Relaxed surfaces of Fe8Al3 (R-3m)

Miller indices refer to the conventional cell with roughly a = 4.1 Å, c = 27.6 Å. A slab's termination, or an adsorbate's site, needn't be the most stable one. Unless it was free, the lattice is the bulk crystal's, which may come from another functional.

A (0 1 -1 14) slab (18 Al and 48 Fe atoms, net moment 121.6 μB), relaxed in r2SCAN:
66
Lattice="4.0965 0 0 0 18.9432 0 0 0 24.4972" pbc="T T F"
Al 2.048 4.058 7.32
Fe 0 2.582 7.424
Fe 0 5.44 7.528
Fe 2.048 6.759 7.839
Fe 0 8.151 7.768
Al 2.048 9.655 7.871
Fe 0 11.14 7.99
Fe 0 13.872 8.33
Fe 2.048 12.467 8.352
Al 2.048 15.37 8.369
Fe 0 16.834 8.898
Fe 2.048 18.184 8.891
Al 0 0.651 9.049
Fe 2.048 2.189 9.027
Fe 0 3.753 9.45
Fe 2.048 5.156 9.616
Al 0 6.585 9.775
Fe 2.048 8.04 9.829
Fe 0 9.444 9.959
Fe 2.048 10.844 10.104
Al 0 12.233 10.24
Fe 2.048 13.734 10.483
Fe 0 15.046 10.49
Al 2.048 16.528 10.773
Fe 0 18.016 10.968
Fe 2.048 0.575 11.057
Fe 0 1.988 11.205
Al 2.048 3.398 11.365
Fe 0 4.894 11.63
Fe 2.048 6.405 11.744
Fe 0 7.839 11.88
Al 2.048 9.219 11.974
Fe 2.048 12.023 12.243
Fe 0 10.7 12.255
Al 0 13.505 12.523
Fe 2.048 14.884 12.617
Fe 0 16.319 12.753
Fe 2.048 17.829 12.867
Al 0 0.382 13.132
Fe 2.048 1.792 13.292
Fe 0 3.205 13.44
Fe 2.048 4.707 13.529
Al 0 6.196 13.724
Fe 2.048 7.678 14.007
Fe 0 8.989 14.015
Al 2.048 10.491 14.257
Fe 0 11.879 14.393
Fe 2.048 13.28 14.538
Fe 0 14.684 14.668
Al 2.048 16.139 14.722
Fe 0 17.567 14.881
Fe 2.048 0.027 15.048
Al 2.048 3.13 15.448
Fe 0 1.591 15.47
Fe 0 4.54 15.606
Fe 2.048 5.89 15.599
Al 0 7.353 16.128
Fe 0 10.256 16.145
Fe 2.048 8.852 16.167
Fe 2.048 11.583 16.508
Al 0 13.069 16.626
Fe 2.048 14.573 16.73
Fe 0 15.965 16.658
Fe 2.048 17.284 16.969
Fe 2.048 1.199 17.073
Al 0 18.665 17.177

A (11-23) slab (18 Al and 48 Fe atoms, net moment 122.4 μB), relaxed in r2SCAN with the first 25 atoms held:
66
Lattice="7.0953 0 0 -1.1826 9.4312 0 0 0 25.9199" pbc="T T F"
Fe 5.913 2.845 10.713
Fe 3.548 3.473 10.852
Al 1.183 4.445 11.069
Fe 5.913 5.214 11.24
Fe 3.548 6.014 11.418
Fe 1.183 6.862 11.607
Al 5.913 7.652 11.782
Fe 3.548 8.442 11.958
Fe 1.183 9.29 12.147
Fe 0 0.659 12.325
Al 4.73 1.428 12.496
Fe 2.365 2.4 12.712
Fe 0 3.028 12.852
Al 4.73 4 13.068
Fe 2.365 4.769 13.239
Fe 0 5.569 13.417
Fe 4.73 6.417 13.606
Al 2.365 7.207 13.782
Fe 0 7.997 13.957
Fe 4.73 8.845 14.146
Fe 3.548 0.214 14.324
Al 1.183 0.983 14.495
Fe 5.913 1.955 14.711
Fe 3.548 2.583 14.851
Al 1.183 3.555 15.067
Al 1.352 5.21 7.149
Fe 6.124 6.08 7.362
Fe 3.535 6.844 7.6
Fe 1.205 7.698 7.618
Al 5.928 8.577 7.694
Fe 3.513 9.259 7.901
Fe 2.4 0.708 8.28
Fe 0.052 1.571 8.265
Al 4.763 2.268 8.469
Fe 2.363 3.299 8.67
Fe -0.039 3.949 8.81
Al 4.686 4.843 9.053
Fe 2.374 5.659 9.298
Fe 0.028 6.464 9.48
Fe 4.755 7.295 9.576
Al 2.373 8.107 9.816
Fe -0.003 8.888 9.935
Fe 5.924 0.302 10.122
Fe 3.559 1.112 10.333
Al 1.183 1.872 10.508
Fe 5.905 4.314 15.253
Fe 3.547 5.115 15.451
Fe 1.197 5.969 15.617
Al 5.909 6.771 15.75
Fe 3.521 7.554 15.984
Fe 1.154 8.387 16.126
Fe 5.897 9.224 16.299
Al 4.706 0.579 16.437
Fe 2.332 1.479 16.649
Fe 0.005 2.139 16.888
Al 4.795 3.158 17.168
Fe 2.378 3.801 17.348
Fe 0.005 4.732 17.287
Fe 4.799 5.632 17.677
Al 2.345 6.278 17.859
Fe -0.068 7.112 17.975
Fe 4.706 8.075 18.009
Fe 2.314 8.772 18.299
Al 1.116 0.204 18.469
Fe 5.749 1.025 18.696
Fe 3.369 1.68 18.704

A (0 1 -1 14) slab (18 Al and 48 Fe atoms, net moment 121.5 μB), relaxed in r2SCAN with the first 26 atoms held:
66
Lattice="4.0965 0 0 0 18.9432 0 0 0 24.2016" pbc="T T F"
Fe 2.048 10.855 10.121
Al 0 12.272 10.235
Fe 2.048 13.789 10.531
Fe 0 15.135 10.518
Al 2.048 16.653 10.814
Fe 0 18.069 10.928
Fe 2.048 0.558 11.069
Fe 0 2.014 11.254
Al 2.048 3.44 11.387
Fe 0 4.867 11.519
Fe 2.048 6.323 11.704
Fe 0 7.755 11.845
Al 2.048 9.171 11.959
Fe 2.048 12.035 12.242
Fe 0 10.689 12.255
Al 0 13.552 12.538
Fe 2.048 14.969 12.652
Fe 0 16.401 12.793
Fe 2.048 17.856 12.978
Al 0 0.34 13.111
Fe 2.048 1.767 13.243
Fe 0 3.223 13.428
Fe 2.048 4.654 13.57
Al 0 6.071 13.683
Fe 2.048 7.588 13.979
Fe 0 8.934 13.966
Fe 2.048 1.14 7.195
Fe 0 2.551 7.254
Al 2.048 3.965 7.308
Fe 0 5.427 7.448
Fe 0 8.164 7.739
Fe 2.048 6.757 7.803
Al 2.048 9.673 7.889
Fe 0 11.162 8.006
Fe 2.048 12.505 8.39
Fe 0 13.927 8.363
Al 2.048 15.414 8.418
Fe 0 16.87 8.862
Fe 2.048 18.212 8.901
Al 0 0.701 8.962
Fe 2.048 2.239 9.206
Fe 0 3.705 9.377
Fe 2.048 5.121 9.551
Al 0 6.564 9.701
Fe 2.048 8.012 9.808
Fe 0 9.432 9.954
Al 2.048 10.465 14.228
Fe 0 11.875 14.373
Fe 2.048 13.294 14.538
Fe 0 14.716 14.686
Al 2.048 16.163 14.792
Fe 0 17.609 14.927
Fe 2.048 0.154 15.177
Fe 0 1.618 15.296
Al 2.048 3.009 15.519
Fe 0 4.443 15.598
Fe 2.048 5.812 15.621
Al 0 7.308 16.066
Fe 2.048 8.805 16.119
Fe 0 10.222 16.097
Fe 2.048 11.568 16.474
Al 0 13.055 16.608
Fe 2.048 14.562 16.737
Fe 0 15.977 16.685
Al 0 18.803 17.049
Fe 2.048 17.283 17.058

A (01-18) slab (15 Al and 40 Fe atoms, net moment 101.4 μB), relaxed in r2SCAN with the first 19 atoms held:
55
Lattice="4.0965 0 0 0 13.2004 0 0 0 26.309" pbc="T T F"
Fe 0 7.711 11.208
Al 2.048 6.169 11.319
Fe 0 4.772 11.579
Fe 2.048 3.353 11.817
Fe 0 1.9 12.018
Al 2.048 0.488 12.263
Fe 0 12.277 12.508
Fe 2.048 10.823 12.71
Fe 0 9.404 12.947
Al 2.048 8.007 13.207
Fe 0 6.465 13.318
Fe 2.048 5.169 13.682
Al 0 3.627 13.793
Fe 2.048 2.23 14.053
Fe 0 0.811 14.291
Fe 2.048 12.557 14.492
Al 0 11.146 14.737
Fe 2.048 9.734 14.982
Fe 0 8.28 15.184
Al 2.048 5.37 7.226
Fe 0 6.806 7.239
Fe 0 4.046 7.559
Fe 0 1.318 7.942
Fe 2.048 2.708 7.939
Al 2.048 13.035 8.18
Fe 0 11.615 8.482
Al 0 8.799 8.793
Fe 2.048 10.308 8.789
Fe 2.048 7.314 8.903
Fe 0 5.829 9.378
Fe 2.048 4.43 9.586
Al 0 3.012 9.834
Fe 2.048 1.58 10.037
Fe 0 0.177 10.238
Fe 2.048 11.959 10.474
Fe 2.048 8.974 10.813
Al 0 10.526 10.758
Fe 2.048 6.876 15.424
Al 0 5.465 15.643
Fe 2.048 3.937 15.797
Fe 0 2.659 16.149
Al 2.048 1.137 16.257
Fe 0 12.92 16.499
Fe 2.048 11.514 16.729
Fe 0 10.044 16.974
Al 2.048 8.531 17.321
Fe 2.048 5.715 17.534
Fe 0 7.09 17.47
Fe 0 4.374 17.923
Fe 0 1.384 18.183
Al 2.048 2.922 18.255
Fe 2.048 0.083 18.535
Al 0 11.882 18.777
Fe 2.048 10.471 18.914
Fe 0 9.056 19.052

A (10-14) slab (12 Al and 32 Fe atoms, net moment 80.8 μB), relaxed in r2SCAN with the first 16 atoms held:
44
Lattice="4.0965 0 0 0 10.3502 0 0 0 26.4771" pbc="T T F"
Fe 0 7.623 11.13
Fe 2.048 9.75 11.367
Fe 0 1.442 11.647
Fe 2.048 3.422 11.959
Fe 0 5.464 12.239
Fe 2.048 7.591 12.476
Al 0 9.59 12.779
Fe 2.048 1.21 13.096
Al 0 3.243 13.381
Fe 2.048 5.276 13.666
Al 0 7.246 13.983
Fe 2.048 9.244 14.286
Fe 0 1.021 14.523
Fe 2.048 3.064 14.803
Fe 0 5.043 15.115
Fe 2.048 7.086 15.395
Al 0 0.149 7.128
Fe 2.048 2.012 7.535
Al 0 4.098 7.744
Fe 2.048 5.95 7.996
Fe 0 8.154 8.105
Fe 2.048 10.081 8.413
Fe 0 1.856 8.822
Fe 2.048 3.846 9.083
Fe 0 6.023 9.328
Al 2.048 7.958 9.651
Fe 0 9.933 9.942
Al 2.048 1.591 10.216
Fe 0 3.668 10.54
Al 2.048 5.618 10.838
Fe 0 9.203 15.617
Al 2.048 0.856 15.933
Fe 0 2.832 16.227
Al 2.048 4.867 16.55
Fe 0 6.92 16.772
Al 2.048 8.862 17.136
Fe 0 0.421 17.464
Fe 2.048 2.626 17.665
Fe 0 4.82 18.054
Fe 2.048 6.667 18.354
Fe 0 8.52 18.6
Fe 2.048 0.56 18.774
Al 0 2.442 19.001
Fe 2.048 4.307 19.27

A (10-17) slab (12 Al and 32 Fe atoms, net moment 82.2 μB), relaxed in r2SCAN with the first 17 atoms held:
44
Lattice="4.0965 0 0 -2.0482 12.3804 0 0 0 24.3789" pbc="T T F"
Fe 2.048 0.189 10.16
Fe 2.048 10.523 10.41
Fe 0 8.406 10.723
Al 2.048 6.397 10.94
Fe 0 4.411 11.135
Al 2.048 2.372 11.378
Fe 0 0.333 11.621
Al 0 10.728 11.816
Fe 2.048 8.718 12.033
Fe 0 6.602 12.346
Fe 2.048 4.555 12.596
Fe 0 2.561 12.798
Fe 2.048 0.515 13.048
Fe 2.048 10.778 13.362
Al 0 8.769 13.578
Fe 2.048 6.783 13.773
Al 0 4.744 14.016
Fe 0 1.465 6.999
Fe 0 12.174 7.302
Fe 2.048 10.219 7.449
Fe 0 8.337 7.697
Fe 2.048 5.938 8.066
Al 0 4.057 8.233
Fe 2.048 1.991 8.483
Al 2.048 12.332 8.845
Fe 0 10.369 9.012
Al 2.048 8.349 9.173
Fe 0 6.404 9.309
Fe 2.048 4.22 9.669
Fe 0 2.22 9.914
Fe 2.048 2.695 14.234
Al 0 0.707 14.456
Fe 0 11.045 14.683
Fe 2.048 9.02 15.027
Fe 0 6.94 15.26
Fe 2.048 4.902 15.459
Fe 0 2.896 15.67
Fe 2.048 0.685 15.998
Fe 0 9.12 16.298
Al 2.048 11.155 16.282
Al 2.048 7.105 16.589
Fe 0 5.041 16.749
Al 2.048 2.972 17.037
Fe 0 1.198 17.235

A (11-26) slab (18 Al and 48 Fe atoms, net moment 122.3 μB), relaxed in r2SCAN:
66
Lattice="7.0953 0 0 2.3651 10.0764 0 0 0 26.1682" pbc="T T F"
Al 4.916 3.659 7.197
Fe 2.572 4.422 7.622
Fe 7.06 5.122 7.896
Fe 4.723 5.967 8.121
Al 2.337 6.855 8.327
Fe 6 1.498 8.374
Fe 7 7.449 8.626
Fe 3.616 2.107 8.652
Al 1.18 2.725 8.894
Fe 4.69 8.23 9.178
Fe 2.315 9.176 9.3
Fe 5.991 3.609 9.381
Al 6.996 9.781 9.622
Fe 3.632 4.358 9.729
Fe 1.217 5.128 9.879
Fe 2.305 0.578 10.114
Al 5.92 5.921 10.323
Fe 7.084 1.188 10.485
Fe 3.522 6.672 10.568
Al 4.763 2.054 10.914
Fe 8.246 7.467 10.878
Fe 2.379 2.752 11.131
Fe 5.894 8.233 11.244
Fe 7.138 3.547 11.527
Al 3.514 8.935 11.586
Fe 4.764 4.343 11.908
Fe 8.254 9.82 12.01
Al 2.346 5.071 12.091
Fe 3.541 0.329 12.296
Fe 7.088 5.831 12.468
Al 1.212 1.232 12.732
Fe 4.719 6.644 12.804
Fe 5.951 1.956 13.077
Fe 2.326 7.371 13.092
Fe 3.559 2.684 13.364
Al 7.066 8.096 13.436
Fe 1.19 3.496 13.7
Fe 4.737 8.998 13.872
Al 5.932 4.257 14.077
Fe 2.389 9.584 14.159
Fe 3.514 4.984 14.261
Al 4.763 0.392 14.582
Fe 8.235 5.78 14.641
Fe 2.383 1.094 14.924
Fe 5.899 6.576 15.037
Fe 7.127 1.861 15.29
Al 3.515 7.273 15.254
Fe 4.756 2.656 15.6
Fe 8.289 8.14 15.683
Al 2.358 3.406 15.845
Fe 5.973 8.75 16.054
Fe 7.061 4.199 16.289
Fe 4.646 4.969 16.439
Al 3.647 9.623 16.546
Fe 2.287 5.718 16.788
Fe 5.963 0.152 16.869
Fe 3.588 1.098 16.99
Al 7.098 6.603 17.274
Fe 1.278 1.879 17.542
Fe 4.662 7.221 17.517
Al 5.941 2.472 17.841
Fe 2.278 7.83 17.794
Fe 3.555 3.36 18.047
Fe 1.217 4.205 18.272
Fe 5.706 4.906 18.547
Al 3.362 5.668 18.971

A (01-15) slab (12 Al and 32 Fe atoms, net moment 81 μB), relaxed in r2SCAN:
44
Lattice="4.0965 0 0 2.0482 10.9413 0 0 0 25.7948" pbc="T T F"
Fe 2.048 10.107 7.341
Fe 4.096 4.074 7.516
Al 4.096 8.668 7.653
Fe 2.048 2.676 7.838
Fe 2.048 7.459 8.234
Al 4.096 1.455 8.375
Fe 2.048 0.011 8.758
Fe 4.096 6.299 8.868
Al 2.048 4.847 9.052
Fe 2.048 9.568 9.615
Fe 4.096 3.545 9.749
Fe 4.096 8.272 10.174
Fe 2.048 2.148 10.263
Al 2.048 6.944 10.709
Fe 4.096 0.804 10.774
Fe 4.096 5.505 11.165
Al 4.096 10.457 11.322
Fe 2.048 4.31 11.706
Fe 2.048 9.07 12.049
Al 4.096 2.867 12.131
Fe 4.096 7.632 12.571
Fe 2.048 1.588 12.698
Fe 2.048 6.312 13.097
Fe 4.096 0.269 13.224
Al 4.096 5.033 13.663
Fe 4.096 9.771 13.746
Fe 2.048 3.591 14.088
Al 2.048 8.385 14.473
Fe 4.096 2.396 14.63
Fe 4.096 7.096 15.021
Al 2.048 0.956 15.086
Fe 2.048 5.752 15.532
Fe 2.048 10.57 15.62
Fe 4.096 4.356 16.046
Fe 4.096 9.274 16.18
Al 2.048 3.054 16.743
Fe 4.096 1.602 16.927
Fe 2.048 7.889 17.037
Al 4.096 6.446 17.419
Fe 2.048 0.442 17.561
Fe 2.048 5.224 17.956
Al 2.048 10.174 18.142
Fe 4.096 3.826 18.278
Fe 4.096 8.735 18.454

A (10-17) slab (12 Al and 32 Fe atoms, net moment 82.9 μB), relaxed in r2SCAN:
44
Lattice="4.0965 0 0 -2.0482 12.3804 0 0 0 24.4897" pbc="T T F"
Fe 2.048 0.488 7.084
Fe 2.048 11.178 7.3
Fe 0 8.854 7.654
Al 2.048 7.022 7.855
Al 2.048 2.867 8.245
Fe 0 4.967 8.151
Fe 0 0.874 8.524
Al 0 11.162 8.82
Fe 2.048 9.301 8.926
Fe 0 7.112 9.208
Fe 2.048 5.076 9.429
Fe 0 3.102 9.686
Fe 2.048 1.018 9.924
Fe 2.048 11.312 10.302
Al 0 9.237 10.522
Fe 2.048 7.305 10.682
Al 0 5.275 10.897
Fe 2.048 3.232 11.142
Al 0 1.252 11.352
Fe 0 11.599 11.595
Fe 2.048 9.477 11.916
Fe 0 7.423 12.163
Fe 2.048 5.477 12.327
Fe 0 3.423 12.574
Fe 2.048 1.301 12.894
Al 2.048 11.648 13.138
Fe 0 9.668 13.347
Al 2.048 7.626 13.592
Fe 0 5.595 13.807
Al 2.048 3.664 13.967
Fe 0 1.589 14.188
Fe 0 11.882 14.565
Fe 2.048 9.799 14.804
Fe 0 7.825 15.061
Fe 2.048 5.788 15.282
Fe 0 3.599 15.564
Al 2.048 1.739 15.67
Fe 2.048 12.026 15.966
Al 0 10.033 16.245
Fe 2.048 7.933 16.339
Al 0 5.879 16.634
Fe 2.048 4.047 16.836
Fe 0 1.723 17.189
Fe 2.048 0.033 17.405

A (11-23) slab (18 Al and 48 Fe atoms, net moment 121.9 μB), relaxed in r2SCAN:
66
Lattice="7.0953 0 0 -1.1826 9.4312 0 0 0 25.9965" pbc="T T F"
Fe 0.226 4.967 7.22
Al 4.857 5.684 7.337
Fe 2.4 6.366 7.576
Fe 0.02 7.3 7.841
Fe 4.749 8.187 7.833
Al 2.321 8.914 7.883
Fe 1.129 0.335 8.116
Fe 3.523 1.967 8.433
Fe 5.923 1.183 8.466
Al 1.163 2.817 8.627
Fe 5.902 3.781 8.905
Fe 3.484 4.382 9.018
Al 1.173 5.342 9.492
Fe 5.907 6.113 9.535
Fe 3.542 6.909 9.679
Fe 1.185 7.783 9.857
Al 5.904 8.566 10.029
Fe 3.514 9.352 10.098
Fe 2.347 0.783 10.324
Fe -0.012 1.582 10.506
Al 4.708 2.341 10.672
Fe 2.351 3.318 10.916
Fe -0.027 3.908 11.11
Al 4.721 4.886 11.304
Fe 2.391 5.69 11.56
Fe -0.004 6.458 11.682
Fe 4.725 7.307 11.848
Al 2.367 8.151 11.982
Fe -0.022 8.891 12.184
Fe 5.878 0.314 12.311
Fe 3.537 1.14 12.509
Al 1.179 1.89 12.679
Fe 5.904 2.834 12.927
Fe 3.556 3.484 13.07
Al 1.186 4.427 13.318
Fe 5.923 5.178 13.488
Fe 3.582 6.003 13.685
Fe 1.205 6.857 13.813
Al 5.911 7.598 14.015
Fe 3.553 8.441 14.149
Fe 1.186 9.291 14.314
Fe -0.026 0.628 14.437
Al 4.739 1.431 14.693
Fe 2.392 2.409 14.886
Fe 0.014 3 15.081
Al 4.753 3.976 15.324
Fe 2.378 4.736 15.49
Fe 0.018 5.534 15.672
Fe 4.764 6.397 15.898
Al 2.374 7.182 15.968
Fe -0.003 7.966 16.14
Fe 4.736 8.84 16.317
Fe 3.553 0.205 16.462
Al 1.192 0.975 16.504
Fe 5.977 1.935 16.979
Fe 3.559 2.536 17.091
Al 1.202 3.501 17.37
Fe 3.537 5.134 17.53
Fe 5.937 4.35 17.564
Fe 1.236 5.982 17.881
Al 5.957 6.834 18.113
Fe 3.529 7.562 18.163
Fe 1.163 8.448 18.155
Fe 5.878 9.383 18.421
Al 4.604 0.634 18.66
Fe 2.139 1.35 18.776
